Relaxed crystal structures

Ho2Ti2O7 (Fd-3m), relaxed in r2SCAN:
{"group": "Fd-3m", "origin": 2, "cell": {"a": 10.054}, "sites": [["Ho", "16c", 0, 0, 0], ["Ti", "16d", 0.5, 0.5, 0.5], ["O", "8a", 0.125, 0.125, 0.125], ["O", "48f", 0.4192, 0.125, 0.125]]}

Ho2Ge2O7 (Fd-3m), relaxed in r2SCAN:
{"group": "Fd-3m", "origin": 2, "cell": {"a": 9.878}, "sites": [["Ho", "16c", 0, 0, 0], ["Ge", "16d", 0.5, 0.5, 0.5], ["O", "8a", 0.125, 0.125, 0.125], ["O", "48f", 0.4227, 0.125, 0.125]]}

Nd2Ge2O7 (Fd-3m), relaxed in r2SCAN:
{"group": "Fd-3m", "origin": 2, "cell": {"a": 10.164}, "sites": [["Nd", "16c", 0, 0, 0], ["Ge", "16d", 0.5, 0.5, 0.5], ["O", "8a", 0.125, 0.125, 0.125], ["O", "48f", 0.4274, 0.125, 0.125]]}

Pb2Ta2O7 (Fd-3m), relaxed in r2SCAN:
{"group": "Fd-3m", "origin": 2, "cell": {"a": 10.721}, "sites": [["Pb", "16c", 0, 0, 0], ["Ta", "16d", 0.5, 0.5, 0.5], ["O", "8a", 0.125, 0.125, 0.125], ["O", "48f", 0.4401, 0.125, 0.125]]}

Sr2Ta2O7 (Fd-3m), relaxed in r2SCAN:
{"group": "Fd-3m", "origin": 2, "cell": {"a": 10.64}, "sites": [["Sr", "16c", 0, 0, 0], ["Ta", "16d", 0.5, 0.5, 0.5], ["O", "8a", 0.125, 0.125, 0.125], ["O", "48f", 0.4378, 0.125, 0.125]]}

Tb2Zr2O7 (Fd-3m), relaxed in r2SCAN:
{"group": "Fd-3m", "origin": 2, "cell": {"a": 10.51}, "sites": [["Tb", "16c", 0, 0, 0], ["Zr", "16d", 0.5, 0.5, 0.5], ["O", "8a", 0.125, 0.125, 0.125], ["O", "48f", 0.4103, 0.125, 0.125]]}
